Relaxed structures from a DFT study of gaseous Ag(PMe3); name: (trimethylphosphine)silver

They can include metastable forms and fragments. An ion may have rearranged or come apart. Learned potentials proposed many of the starting structures.

The neutral form of Ag(PMe3) (1 Ag, 3 C, 9 H and 1 P atoms, doublet), relaxed in ωB97X-D3(BJ):
14
pbc="F F F"
Ag -0.935 -2.849 0.712
C -1.408 0.77 0.402
P -0.18 -0.551 0.135
C 1.267 0.058 1.061
C 0.318 -0.288 -1.599
H -1.709 0.777 1.46
H -1.01 1.761 0.131
H -2.303 0.561 -0.203
H 2.119 -0.616 0.887
H 1.546 1.08 0.762
H 1.041 0.044 2.138
H 0.639 0.75 -1.78
H -0.529 -0.526 -2.26
H 1.143 -0.971 -1.847

The cation of Ag(PMe3) (1 Ag, 3 C, 9 H and 1 P atoms, charge +1, singlet), relaxed in ωB97X-D3(BJ):
14
pbc="F F F"
Ag -0.809 -2.693 0.706
C -1.431 0.74 0.461
P -0.146 -0.487 0.127
C 1.316 0.065 1.035
C 0.262 -0.314 -1.625
H -1.683 0.739 1.531
H -1.074 1.742 0.177
H -2.336 0.504 -0.116
H 2.164 -0.602 0.824
H 1.58 1.09 0.731
H 1.116 0.051 2.116
H 0.562 0.723 -1.839
H -0.611 -0.571 -2.241
H 1.09 -0.989 -1.886

The anion of Ag(PMe3) (1 Ag, 3 C, 9 H and 1 P atoms, charge -1, singlet), relaxed in ωB97X-D3(BJ):
14
pbc="F F F"
Ag -1.895 2.9 0.923
C 1.336 0.171 0.956
P 0.634 -0.966 -0.307
C 0.221 0.256 -1.617
C -1.04 -1.217 0.41
H 1.506 -0.38 1.895
H 2.307 0.556 0.607
H 0.659 1.019 1.152
H -0.36 -0.238 -2.413
H -0.364 1.098 -1.21
H 1.15 0.644 -2.066
H -1.67 -1.768 -0.307
H -1.522 -0.254 0.65
H -0.962 -1.822 1.328
